Relaxed structures: AlN/Al0.25Ga0.75N on AlN(0001)

Each layer is strained to the substrate's lattice, and an alloy is one quasirandom cell.

A superlattice of the two layers (Al31Ga17N48), relaxed in r2SCAN:
96
Lattice="6.204 0 0 -3.102 5.3728 0 0 0 30.4577" pbc="T T T"
N 3.102 1.79 0.602
N 1.547 4.476 0.594
N 0.001 1.795 0.659
N -1.547 4.477 0.655
Al 1.557 0.899 1.226
Al 4.647 0.891 1.214
Al 0.006 3.586 1.232
Al 3.096 3.579 1.212
N 1.553 0.897 3.114
N 4.65 0.893 3.107
N 0.003 3.584 3.118
N 3.099 3.581 3.106
Al -0.001 1.79 3.708
Al 3.103 1.792 3.711
Al -1.553 4.477 3.708
Al 1.552 4.478 3.714
N -0.001 1.79 5.599
N 3.103 1.791 5.601
N -1.552 4.477 5.599
N 1.552 4.478 5.603
Al 1.551 0.895 6.198
Al 4.653 0.896 6.201
Al -0.001 3.582 6.198
Al 3.102 3.582 6.201
N 1.551 0.895 8.089
N 4.652 0.896 8.091
N -0.001 3.581 8.089
N 3.102 3.581 8.091
Al 0 1.791 8.69
Al 3.101 1.791 8.691
Al -1.551 4.477 8.689
Al 1.55 4.477 8.689
N 0 1.79 10.579
N 3.101 1.79 10.582
N -1.551 4.477 10.579
N 1.55 4.477 10.578
Al 1.549 0.894 11.182
Al 4.654 0.894 11.179
Al -0.001 3.581 11.178
Al 3.102 3.583 11.179
N 1.548 0.893 13.073
N 4.655 0.894 13.068
N -0.001 3.581 13.065
N 3.102 3.584 13.068
Al -0.002 1.793 13.671
Al 3.102 1.791 13.656
Al -1.55 4.474 13.67
Al 1.549 4.476 13.666
N 3.104 1.792 15.534
N -0.004 1.828 15.563
N -1.521 4.455 15.563
N 1.518 4.458 15.555
Ga 1.552 0.896 16.21
Ga 4.649 0.892 16.221
Al 0.002 3.583 16.204
Ga 3.098 3.58 16.222
N 0.035 3.603 18.1
N 1.587 0.916 18.159
N 4.618 0.876 18.181
N 3.069 3.562 18.186
Ga 0 1.798 18.783
Al 3.104 1.791 18.793
Ga -1.543 4.474 18.787
Al 1.545 4.475 18.779
N 0.001 1.794 20.729
N 3.102 1.788 20.688
N -1.545 4.478 20.738
N 1.546 4.477 20.677
Ga 1.554 0.9 21.392
Ga 4.651 0.892 21.379
Ga 0.008 3.583 21.395
Ga 3.095 3.581 21.368
N 4.689 0.913 23.342
N 0.003 3.544 23.348
N 3.1 3.584 23.32
N 1.517 0.915 23.354
Al -0.001 1.793 23.987
Ga 3.105 1.791 23.983
Ga -1.549 4.476 23.993
Ga 1.55 4.478 23.995
N -0.003 1.83 25.894
N 3.105 1.793 25.926
N 1.519 4.46 25.949
N -1.52 4.457 25.954
Ga 1.545 0.901 26.576
Ga 4.658 0.898 26.588
Al 0.002 3.576 26.57
Ga 3.099 3.582 26.598
N 1.585 0.918 28.528
N 0.036 3.599 28.467
N 4.622 0.878 28.551
N 3.069 3.562 28.558
Al 1.546 4.475 29.149
Ga 0.001 1.799 29.164
Al 3.105 1.792 29.162
Ga -1.542 4.474 29.158
